Relaxed structures: MgTiGa2

In MgTiGa2, one Mg atom in 8 was replaced by Al, Cd or Sn. All runs used one cell of 32 atoms, in which the atoms and the lattice relaxed.

Al substituting for Mg in MgTiGa2 (P4/mmm), 1 in 8, relaxed in r2SCAN:
{"group": "I4/mmm", "cell": {"a": 8.125, "c": 15.57}, "sites": [["Al", "2a", 0, 0, 0], ["Ga", "16n", 0, 0.2486, 0.1257], ["Ga", "16n", 0, 0.2495, 0.3754], ["Mg", "2b", 0, 0, 0.5], ["Mg", "4c", 0, 0.5, 0], ["Mg", "4d", 0, 0.5, 0.25], ["Mg", "4e", 0, 0, 0.2514], ["Ti", "8f", 0.25, 0.25, 0.25], ["Ti", "8h", 0.243, 0.243, 0]]}

Al substituting for Mg in MgTiGa2 (P4/mmm), 1 in 8, relaxed in PBEsol:
{"group": "I4/mmm", "cell": {"a": 8.096, "c": 15.473}, "sites": [["Al", "2a", 0, 0, 0], ["Ga", "16n", 0, 0.2488, 0.1257], ["Ga", "16n", 0, 0.2496, 0.3754], ["Mg", "2b", 0, 0, 0.5], ["Mg", "4c", 0, 0.5, 0], ["Mg", "4d", 0, 0.5, 0.25], ["Mg", "4e", 0, 0, 0.2513], ["Ti", "8f", 0.25, 0.25, 0.25], ["Ti", "8h", 0.2428, 0.2428, 0]]}

Al substituting for Mg in MgTiGa2 (P4/mmm), 1 in 8, relaxed in HSE06:
{"group": "I4/mmm", "cell": {"a": 8.113, "c": 15.657}, "sites": [["Al", "2a", 0, 0, 0], ["Ga", "16n", 0, 0.2492, 0.1257], ["Ga", "16n", 0, 0.2497, 0.3753], ["Mg", "2b", 0, 0, 0.5], ["Mg", "4c", 0, 0.5, 0], ["Mg", "4d", 0, 0.5, 0.25], ["Mg", "4e", 0, 0, 0.2511], ["Ti", "8f", 0.25, 0.25, 0.25], ["Ti", "8h", 0.2434, 0.2434, 0]]}

Cd substituting for Mg in MgTiGa2 (P4/mmm), 1 in 8, relaxed in r2SCAN:
{"group": "I4/mmm", "cell": {"a": 8.172, "c": 15.576}, "sites": [["Cd", "2a", 0, 0, 0], ["Ga", "16n", 0, 0.2492, 0.3751], ["Ga", "16n", 0, 0.2525, 0.126], ["Mg", "2b", 0, 0, 0.5], ["Mg", "4c", 0, 0.5, 0], ["Mg", "4d", 0, 0.5, 0.25], ["Mg", "4e", 0, 0, 0.2498], ["Ti", "8f", 0.25, 0.25, 0.25], ["Ti", "8h", 0.2496, 0.2496, 0]]}

Cd substituting for Mg in MgTiGa2 (P4/mmm), 1 in 8, relaxed in PBEsol:
{"group": "I4/mmm", "cell": {"a": 8.138, "c": 15.476}, "sites": [["Cd", "2a", 0, 0, 0], ["Ga", "16n", 0, 0.2492, 0.3751], ["Ga", "16n", 0, 0.252, 0.1258], ["Mg", "2b", 0, 0, 0.5], ["Mg", "4c", 0, 0.5, 0], ["Mg", "4d", 0, 0.5, 0.25], ["Mg", "4e", 0, 0, 0.2497], ["Ti", "8f", 0.25, 0.25, 0.25], ["Ti", "8h", 0.2496, 0.2496, 0]]}

Cd substituting for Mg in MgTiGa2 (P4/mmm), 1 in 8, relaxed in HSE06:
{"group": "I4/mmm", "cell": {"a": 8.163, "c": 15.652}, "sites": [["Cd", "2a", 0, 0, 0], ["Ga", "16n", 0, 0.2491, 0.3751], ["Ga", "16n", 0, 0.2524, 0.1259], ["Mg", "2b", 0, 0, 0.5], ["Mg", "4c", 0, 0.5, 0], ["Mg", "4d", 0, 0.5, 0.25], ["Mg", "4e", 0, 0, 0.2497], ["Ti", "8f", 0.25, 0.25, 0.25], ["Ti", "8h", 0.25, 0.25, 0]]}

Sn substituting for Mg in MgTiGa2 (P4/mmm), 1 in 8, relaxed in r2SCAN:
{"group": "I4/mmm", "cell": {"a": 8.179, "c": 15.673}, "sites": [["Ga", "16n", 0, 0.2483, 0.3751], ["Ga", "16n", 0, 0.2578, 0.1286], ["Mg", "2b", 0, 0, 0.5], ["Mg", "4c", 0, 0.5, 0], ["Mg", "4d", 0, 0.5, 0.25], ["Mg", "4e", 0, 0, 0.2495], ["Sn", "2a", 0, 0, 0], ["Ti", "8f", 0.25, 0.25, 0.25], ["Ti", "8h", 0.2444, 0.2444, 0]]}

Sn substituting for Mg in MgTiGa2 (P4/mmm), 1 in 8, relaxed in PBEsol:
{"group": "I4/mmm", "cell": {"a": 8.143, "c": 15.58}, "sites": [["Ga", "16n", 0, 0.2482, 0.3751], ["Ga", "16n", 0, 0.2575, 0.1285], ["Mg", "2b", 0, 0, 0.5], ["Mg", "4c", 0, 0.5, 0], ["Mg", "4d", 0, 0.5, 0.25], ["Mg", "4e", 0, 0, 0.2494], ["Sn", "2a", 0, 0, 0], ["Ti", "8f", 0.25, 0.25, 0.25], ["Ti", "8h", 0.2443, 0.2443, 0]]}

Sn substituting for Mg in MgTiGa2 (P4/mmm), 1 in 8, relaxed in HSE06:
{"group": "I4/mmm", "cell": {"a": 8.154, "c": 15.784}, "sites": [["Ga", "16n", 0, 0.2481, 0.3751], ["Ga", "16n", 0, 0.2574, 0.1287], ["Mg", "2b", 0, 0, 0.5], ["Mg", "4c", 0, 0.5, 0], ["Mg", "4d", 0, 0.5, 0.25], ["Mg", "4e", 0, 0, 0.2495], ["Sn", "2a", 0, 0, 0], ["Ti", "8f", 0.25, 0.25, 0.25], ["Ti", "8h", 0.2447, 0.2447, 0]]}
